Relaxed structures from a DFT study of interstitial Zn at the As core of the 90° Shockley partial in GaAs (F-43m)

They can include metastable forms and reference structures, such as a clean host or a free molecule. Learned potentials proposed many of the starting structures, and made any amorphous part.

The defect in the dipole's cell (As288Ga288Zn, charge -2), relaxed in r2SCAN:
577
Lattice="19.6274 -19.6999 0.0151 21.968 19.6999 -0.0305 0 0 16.0337" pbc="T T T"
As 20.43 -16.835 0.018
Ga 22.718 -16.001 0.015
As 15.655 -13.573 0.015
As 22.617 -13.544 0.009
Ga 17.977 -12.736 0.013
As 10.97 -10.295 0.015
As 17.953 -10.273 0.009
Ga 20.273 -9.449 0.005
As 20.308 -6.99 0.006
Ga 15.693 -6.157 0
Ga 22.623 -6.161 0.002
Ga 29.47 -6.226 -0.001
Ga 8.6 -6.124 0.016
As 29.506 -3.799 -0.007
As 8.513 -3.666 0.018
As 22.731 -3.705 0.004
Ga 3.827 -2.867 0.016
Ga 18.178 -2.88 0
Ga 25.045 -2.868 -0.002
As 18.509 -0.434 -0.001
As 25.282 -0.414 0.012
Ga 1.149 0.41 0.03
Ga 27.59 0.43 -0.005
As 35.405 2.746 0.003
As 21.12 2.862 -0.004
As 28.07 2.855 0.003
Ga 30.481 3.612 0.042
Ga 23.45 3.7 -0.001
Ga 37.717 3.661 -0.011
Ga 16.634 3.753 -0.003
As 30.558 6.098 0.02
As 16.706 6.187 -0.001
As 23.571 6.157 -0.004
Ga 32.914 6.9 -0.004
Ga 19.001 6.988 -0.007
Ga 25.9 6.977 0.001
As 19.027 9.432 -0.005
As 25.942 9.438 -0.005
Ga 14.429 10.229 0.009
Ga 21.323 10.263 -0.011
Ga 28.269 10.259 0.005
As 14.411 12.665 0.04
As 21.291 12.715 -0.014
As 28.25 12.723 -0.008
Ga 16.705 13.464 0.022
Ga 23.592 13.541 -0.014
As 23.495 15.994 -0.019
Ga 18.878 16.803 0.01
As 36.267 -3.811 0.072
Ga 31.781 -2.997 0.067
As 31.792 -0.581 0.115
As 3.487 -0.415 0.082
As 38.316 -0.433 0.067
Ga 7.923 0.4 0.056
Ga 35.969 0.313 0.215
Ga 13.88 0.622 0.272
Ga 11.64 0.614 1.306
Ga 12.177 -6.065 1.941
As 12.241 -3.579 1.852
As 10.963 2.937 1.896
Ga 8.704 7.027 1.943
As 16.979 -16.836 2.024
Ga 19.276 -15.995 2.021
As 19.164 -13.541 2.014
As 26.047 -13.499 1.988
Ga 14.455 -12.771 2.021
Ga 21.468 -12.719 2.011
As 14.457 -10.284 2.009
As 21.433 -10.264 2.007
As 28.309 -10.242 1.982
Ga 30.621 -9.479 1.991
Ga 9.815 -9.411 2.023
Ga 16.789 -9.449 2.016
Ga 23.734 -9.432 2.006
As 30.613 -7.054 1.989
As 16.83 -6.979 2.02
As 23.76 -6.981 2.004
As 9.831 -6.914 2.013
Ga 19.165 -6.163 2.014
Ga 26.066 -6.168 1.996
As 5.041 -3.669 2.028
As 19.285 -3.703 2.022
As 26.151 -3.715 1.994
Ga 21.619 -2.868 2.012
Ga 28.457 -2.914 1.991
Ga 35.134 -2.852 2.038
Ga 14.679 -2.818 1.98
As 28.707 -0.456 1.956
As 34.613 -0.485 2.044
As 21.878 -0.416 2.025
Ga 17.486 0.405 2.033
Ga 24.199 0.433 2.013
Ga 39.403 0.42 2.041
As 4.242 2.872 2.003
As 17.703 2.863 2.002
As 24.586 2.874 2.01
Ga 34.169 3.519 2.017
Ga 20.005 3.692 2.005
Ga 26.956 3.688 2.024
Ga 6.493 3.759 1.962
Ga 13.204 3.828 1.966
As 34.091 6.035 1.997
As 20.121 6.146 1.998
As 13.264 6.247 1.994
As 27.061 6.153 2.01
Ga 29.417 6.941 2.034
Ga 15.569 6.994 2
Ga 22.428 6.984 2
As 15.581 9.428 2.007
As 22.473 9.441 1.996
As 29.454 9.429 2.009
Ga 17.879 10.229 2.006
Ga 24.786 10.272 1.998
As 17.858 12.666 2.015
As 24.77 12.732 1.994
Ga 20.136 13.519 1.997
Ga 27.086 13.57 1.998
As 20.047 15.965 1.998
Ga 22.32 16.808 1.993
As 22.066 19.267 2.015
Ga 32.888 -6.204 2.056
As 32.872 -3.767 2.103
Ga 7.359 -2.793 2.064
As 15.199 -0.406 2.06
Ga 4.677 0.426 2.071
As 31.693 2.769 2.058
As 7.058 -0.336 2.204
Ga 31.037 0.388 2.234
As 11.75 -0.366 3.629
Ga 11.192 -2.757 3.912
Ga 27.635 0.387 3.939
Ga 35.935 0.353 3.856
Ga 9.854 3.813 3.926
As 9.845 6.245 3.94
As 20.443 -16.827 4.027
Ga 22.732 -15.994 4.026
As 15.681 -13.548 4.02
As 22.618 -13.542 4.016
Ga 17.997 -12.722 4.019
Ga 24.908 -12.715 4.007
As 10.977 -10.279 4.023
As 17.97 -10.263 4.015
As 24.866 -10.269 4.006
Ga 27.161 -9.464 3.993
Ga 13.299 -9.404 4.005
Ga 20.287 -9.442 4.013
As 20.323 -6.986 4.012
As 27.161 -7.032 3.998
As 13.319 -6.912 3.983
Ga 29.471 -6.309 3.993
Ga 22.636 -6.154 4.008
Ga 15.674 -6.119 4.023
Ga 8.679 -6.011 4.024
As 29.47 -3.899 3.976
As 36.265 -3.763 4.008
As 15.767 -3.652 4.034
As 22.752 -3.7 4.008
As 8.709 -3.502 4.03
Ga 3.811 -2.877 4.025
Ga 18.146 -2.857 4.025
Ga 25.067 -2.872 3.999
As 3.497 -0.42 4.034
As 25.319 -0.42 4
As 38.273 -0.435 4.005
Ga 1.19 0.423 4.029
Ga 14.043 0.395 4.045
As 28.131 2.822 4.018
As 35.454 2.808 4.007
As 14.272 2.871 3.954
As 21.126 2.867 4.012
As 7.573 3.003 3.993
Ga 16.567 3.682 3.997
Ga 23.455 3.709 4.011
Ga 37.754 3.692 3.991
As 16.674 6.136 4
As 30.588 6.077 4.048
As 23.58 6.169 4.004
Ga 32.936 6.922 4.002
Ga 12.136 7.034 3.997
Ga 18.976 6.953 4.002
Ga 25.91 6.998 4.006
As 19.017 9.401 4.002
As 12.13 9.461 3.999
As 25.965 9.465 4
Ga 14.437 10.232 4.007
Ga 21.312 10.246 4.001
Ga 28.298 10.304 4.002
As 14.42 12.663 4.018
As 21.29 12.698 3.999
As 28.311 12.786 3.995
Ga 16.702 13.498 4.004
Ga 23.587 13.53 3.998
As 23.488 15.982 3.997
Ga 18.891 16.808 3.995
Ga 31.698 -3.026 4.13
As 18.477 -0.411 4.093
Ga 20.813 0.418 4.057
Ga 30.573 3.577 4.081
Ga 8.089 0.617 4.289
As 31.209 -0.623 4.608
Ga 10.32 0.607 5.33
As 28.924 -0.596 5.765
As 34.909 -0.462 5.89
As 10.938 2.934 5.907
As 16.977 -16.832 6.033
Ga 19.279 -15.997 6.034
As 19.165 -13.54 6.027
As 26.045 -13.494 6.026
Ga 14.505 -12.713 6.02
Ga 21.47 -12.72 6.024
As 21.434 -10.263 6.019
As 14.482 -10.243 6.007
As 28.311 -10.245 5.998
Ga 30.614 -9.459 6.021
Ga 9.816 -9.405 6.025
Ga 16.813 -9.431 6.018
Ga 23.736 -9.434 6.01
As 16.852 -6.97 6.012
As 23.763 -6.984 6.012
As 30.612 -7.031 6.022
As 9.829 -6.911 6.028
Ga 32.915 -6.265 6.045
Ga 19.185 -6.156 6.016
Ga 26.071 -6.182 6.006
Ga 12.173 -6.063 6.008
As 5.022 -3.7 6.018
As 19.311 -3.701 6.013
As 26.149 -3.735 6.005
As 12.225 -3.574 6.005
Ga 28.458 -2.994 5.968
Ga 21.648 -2.865 6.016
Ga 35.118 -2.927 5.99
Ga 7.325 -2.815 6.017
As 21.968 -0.418 6.03
Ga 24.293 0.433 6.021
Ga 39.362 0.419 5.994
As 4.237 2.881 6.021
As 17.672 2.862 6.011
As 24.604 2.882 6.009
Ga 13.226 3.726 5.969
Ga 19.988 3.684 6.007
Ga 26.968 3.694 5.992
Ga 34.259 3.665 6.015
Ga 6.499 3.765 6.023
As 20.113 6.14 6.006
As 34.155 6.135 6.006
As 13.251 6.176 5.987
As 27.067 6.16 6.006
Ga 8.708 7.017 5.962
Ga 15.55 6.969 6
Ga 22.421 6.978 6.003
Ga 29.415 6.968 6.019
As 15.574 9.409 6.005
As 22.47 9.433 6.003
As 29.452 9.447 6.008
Ga 17.873 10.22 5.999
Ga 24.782 10.262 6.002
As 17.855 12.661 5.991
As 24.764 12.717 5.999
Ga 20.135 13.52 6.001
Ga 27.077 13.549 5.994
As 20.047 15.972 5.996
Ga 22.323 16.821 6.002
As 22.069 19.284 6.011
As 32.891 -3.836 6.079
Ga 14.63 -2.786 6.06
As 6.784 -0.403 6.097
Ga 4.514 0.42 6.066
Ga 17.285 0.418 6.081
As 31.921 2.804 6.09
As 14.901 -0.334 6.203
Ga 32.642 0.414 6.295
As 10.212 -0.388 7.636
Ga 10.82 -2.778 7.915
Ga 27.928 0.417 7.928
Ga 35.963 0.362 7.896
Ga 9.869 3.782 7.928
As 20.441 -16.827 8.043
Ga 22.727 -15.991 8.038
As 15.676 -13.543 8.03
As 22.626 -13.534 8.03
Ga 17.996 -12.718 8.033
Ga 24.906 -12.669 8.019
As 10.979 -10.264 8.034
As 17.968 -10.255 8.028
As 24.881 -10.226 8.017
Ga 13.311 -9.427 8.016
Ga 20.288 -9.435 8.025
Ga 27.185 -9.419 8.002
As 13.352 -6.952 7.992
As 20.327 -6.975 8.025
As 27.209 -6.973 8.013
Ga 29.517 -6.178 8.026
Ga 8.602 -6.123 8.035
Ga 15.699 -6.147 8.019
Ga 22.647 -6.147 8.02
As 36.264 -3.805 7.974
As 8.514 -3.664 8.039
As 15.823 -3.69 8.013
As 22.774 -3.688 8.02
As 29.575 -3.724 8.017
Ga 3.838 -2.868 8.037
Ga 18.18 -2.873 8.018
Ga 25.102 -2.854 8.012
As 18.507 -0.427 8.016
As 25.511 -0.413 7.954
As 38.276 -0.445 7.987
Ga 20.824 0.419 8.001
As 35.448 2.806 8.021
As 7.629 2.883 8.003
As 21.119 2.868 8.009
As 28.178 2.865 7.97
As 14.348 3.005 8.006
Ga 30.592 3.625 8.035
Ga 23.449 3.709 8.001
Ga 37.757 3.695 8.013
Ga 16.627 3.758 8.014
As 30.593 6.111 8.011
As 9.838 6.217 7.962
As 16.701 6.192 8.011
As 23.569 6.164 8.008
Ga 32.938 6.943 8.008
Ga 12.133 7 7.99
Ga 18.998 6.986 8.008
Ga 25.899 6.982 8.004
As 12.129 9.432 8.001
As 19.028 9.427 8.004
As 25.943 9.442 8.008
Ga 14.437 10.204 8.013
Ga 21.324 10.26 8.007
Ga 28.269 10.266 8.011
As 14.422 12.632 8.03
As 21.299 12.71 8.004
As 28.251 12.728 8.006
Ga 16.707 13.458 7.987
Ga 23.599 13.539 8.005
As 23.508 15.991 8.001
Ga 18.883 16.791 7.993
Ga 31.9 -3.015 8.143
As 3.515 -0.414 8.109
Ga 1.192 0.421 8.059
Ga 7.926 0.401 8.08
Ga 13.874 0.624 8.293
As 32.465 -0.624 8.554
Ga 11.639 0.615 9.327
As 34.735 -0.653 9.737
As 12.241 -3.577 9.872
Ga 24.29 0.427 9.943
As 10.961 2.936 9.915
As 16.98 -16.835 10.039
Ga 19.28 -15.992 10.046
As 19.165 -13.538 10.037
As 26.046 -13.496 10.008
Ga 14.459 -12.766 10.035
Ga 21.471 -12.714 10.032
As 14.461 -10.279 10.028
As 21.44 -10.258 10.027
As 28.305 -10.24 10.005
Ga 30.609 -9.474 10.018
Ga 9.817 -9.406 10.044
Ga 16.793 -9.445 10.033
Ga 23.744 -9.421 10.025
As 16.835 -6.975 10.037
As 23.78 -6.969 10.024
As 30.603 -7.045 10.03
As 9.832 -6.91 10.035
Ga 19.171 -6.158 10.028
Ga 12.178 -6.062 9.963
Ga 26.089 -6.148 10.018
As 19.298 -3.698 10.032
As 26.196 -3.693 10.018
Ga 35.128 -3.069 9.987
Ga 21.636 -2.861 10.015
Ga 28.513 -2.891 10.035
Ga 14.678 -2.816 9.998
As 21.937 -0.412 9.996
As 28.842 -0.438 10.01
Ga 17.482 0.41 10.046
Ga 39.363 0.419 9.973
As 4.244 2.873 10.026
As 17.701 2.869 10.016
As 24.605 2.875 9.99
Ga 34.132 3.545 10.012
Ga 20.004 3.697 10.017
Ga 26.973 3.683 9.985
Ga 6.494 3.762 9.983
Ga 13.203 3.826 9.985
As 34.094 6.053 10.009
As 13.264 6.245 10.013
As 20.119 6.152 10.015
As 27.069 6.151 9.998
Ga 8.702 7.028 9.963
Ga 15.57 6.99 10.018
Ga 22.427 6.985 10.015
Ga 29.417 6.961 10.015
As 15.582 9.421 10.023
As 22.471 9.442 10.015
As 29.453 9.442 10.011
Ga 17.879 10.224 10.008
Ga 24.786 10.27 10.014
As 17.856 12.66 9.995
As 24.769 12.73 10.014
Ga 20.134 13.515 10.005
Ga 27.086 13.568 10.017
As 20.04 15.964 9.995
Ga 22.314 16.809 9.998
As 22.036 19.268 9.999
Ga 32.913 -6.327 10.073
As 32.888 -3.923 10.144
As 5.042 -3.672 10.051
Ga 7.36 -2.794 10.087
As 15.197 -0.404 10.076
Ga 4.682 0.426 10.102
As 31.675 2.817 10.091
As 7.061 -0.337 10.229
Ga 31.143 0.412 10.304
As 11.751 -0.365 11.651
Ga 35.775 0.346 11.838
Ga 11.192 -2.756 11.931
As 38.197 -0.436 11.897
Ga 27.609 0.444 11.929
Ga 9.854 3.811 11.944
As 20.442 -16.829 12.046
Ga 22.731 -15.992 12.046
As 15.65 -13.587 12.036
As 22.621 -13.538 12.035
Ga 17.975 -12.745 12.039
Ga 24.912 -12.703 12.026
As 10.975 -10.291 12.044
As 17.957 -10.281 12.032
As 24.878 -10.252 12.026
Ga 20.277 -9.452 12.03
Ga 13.294 -9.414 12.026
Ga 27.175 -9.43 12.015
As 20.319 -6.993 12.026
As 27.193 -6.988 12.025
As 13.319 -6.92 12.002
Ga 22.633 -6.154 12.022
Ga 29.498 -6.203 12.035
Ga 15.672 -6.124 12.039
Ga 8.678 -6.013 12.045
As 29.552 -3.764 12.044
As 36.283 -3.829 11.997
As 15.769 -3.655 12.048
As 22.753 -3.699 12.016
Ga 3.798 -2.878 12.042
Ga 18.149 -2.858 12.033
Ga 25.07 -2.865 12.011
As 3.466 -0.422 12.046
As 25.308 -0.41 11.973
Ga 1.145 0.415 12.035
Ga 20.838 0.415 12.035
As 35.367 2.774 12.01
As 14.275 2.871 11.972
As 21.134 2.865 12.015
As 28.084 2.868 12.014
As 7.574 3.002 12.011
Ga 37.714 3.646 12.01
Ga 16.57 3.685 12.015
Ga 23.466 3.699 12.006
As 16.675 6.14 12.022
As 30.555 6.133 12.042
As 9.844 6.242 11.957
As 23.585 6.161 12.012
Ga 32.92 6.905 12.023
Ga 12.134 7.03 12.014
Ga 18.976 6.961 12.02
Ga 25.916 6.987 12.009
As 19.01 9.412 12.02
As 12.129 9.454 12.016
As 25.966 9.456 12.012
Ga 14.442 10.202 12.038
Ga 21.308 10.25 12.019
Ga 28.297 10.298 12.017
As 21.278 12.703 12.018
As 28.311 12.782 12.014
Ga 16.714 13.444 12.002
Ga 23.578 13.531 12.014
As 23.473 15.983 12.012
Ga 18.882 16.807 11.986
As 8.709 -3.504 12.051
Ga 31.827 -2.929 12.122
As 18.495 -0.412 12.09
Ga 14.046 0.395 12.063
Ga 30.486 3.666 12.077
As 14.432 12.623 12.06
As 32.175 -0.534 12.261
Ga 8.089 0.615 12.312
Ga 10.32 0.608 13.349
As 10.941 2.933 13.924
As 16.945 -16.856 14.044
Ga 19.255 -16.016 14.046
As 19.15 -13.557 14.043
As 26.045 -13.495 14.042
Ga 14.441 -12.798 14.04
Ga 21.458 -12.73 14.039
As 14.45 -10.304 14.024
As 21.425 -10.272 14.035
As 28.313 -10.242 14.014
Ga 16.784 -9.466 14.034
Ga 30.615 -9.451 14.03
Ga 9.814 -9.414 14.046
Ga 23.728 -9.436 14.025
As 16.835 -6.997 14.027
As 23.751 -6.985 14.028
As 30.619 -7.022 14.038
As 9.829 -6.918 14.046
Ga 19.169 -6.172 14.029
Ga 26.055 -6.168 14.023
Ga 12.173 -6.067 14.025
As 5.015 -3.703 14.034
As 19.298 -3.714 14.023
As 26.132 -3.721 14.026
As 12.228 -3.577 14.022
Ga 35.219 -3.068 14.049
Ga 21.634 -2.876 14.022
Ga 28.433 -2.923 14.028
Ga 7.318 -2.816 14.033
As 35.592 -0.675 14.014
As 28.494 -0.468 13.978
As 21.942 -0.427 14.027
Ga 24.254 0.432 14.009
Ga 39.25 0.384 13.991
As 4.238 2.878 14.036
As 17.681 2.861 14.025
As 24.583 2.878 14.023
Ga 34.08 3.465 14.045
Ga 13.229 3.724 13.986
Ga 19.999 3.681 14.019
Ga 26.936 3.701 14.024
Ga 6.498 3.764 14.038
As 34.073 5.999 14.026
As 20.117 6.14 14.021
As 13.254 6.173 14.003
As 27.056 6.163 14.025
Ga 8.709 7.02 13.976
Ga 15.553 6.968 14.027
Ga 22.428 6.971 14.018
Ga 29.401 6.973 14.048
As 15.575 9.408 14.043
As 22.469 9.429 14.019
As 29.447 9.449 14.031
Ga 17.87 10.23 14.026
Ga 24.783 10.255 14.017
As 17.841 12.673 14.031
As 24.758 12.712 14.014
Ga 20.119 13.533 14.02
Ga 27.072 13.543 14.012
As 20.017 15.987 14.016
Ga 22.298 16.821 14.015
As 21.997 19.279 14.009
Ga 32.922 -6.247 14.073
As 32.92 -3.823 14.103
Ga 14.634 -2.788 14.074
As 6.771 -0.404 14.111
Ga 30.76 0.278 14.095
Ga 4.495 0.415 14.076
Ga 17.304 0.415 14.089
As 31.59 2.706 14.073
As 14.914 -0.335 14.216
Zn 33.403 -0.222 14.484
As 10.21 -0.39 15.651
Ga 10.82 -2.78 15.929
Ga 9.87 3.782 15.943
Ga 24.897 -12.681 16.033
As 24.866 -10.242 16.031
Ga 13.3 -9.448 16.029
Ga 27.167 -9.441 16.017
As 13.347 -6.968 16.006
As 27.171 -7.005 16.023
As 15.821 -3.698 16.029
Ga 20.826 0.414 16.021
As 7.63 2.883 16.017
As 14.352 3.004 16.023
As 9.839 6.217 15.975
Ga 12.136 6.999 16.002
As 12.133 9.431 16.008
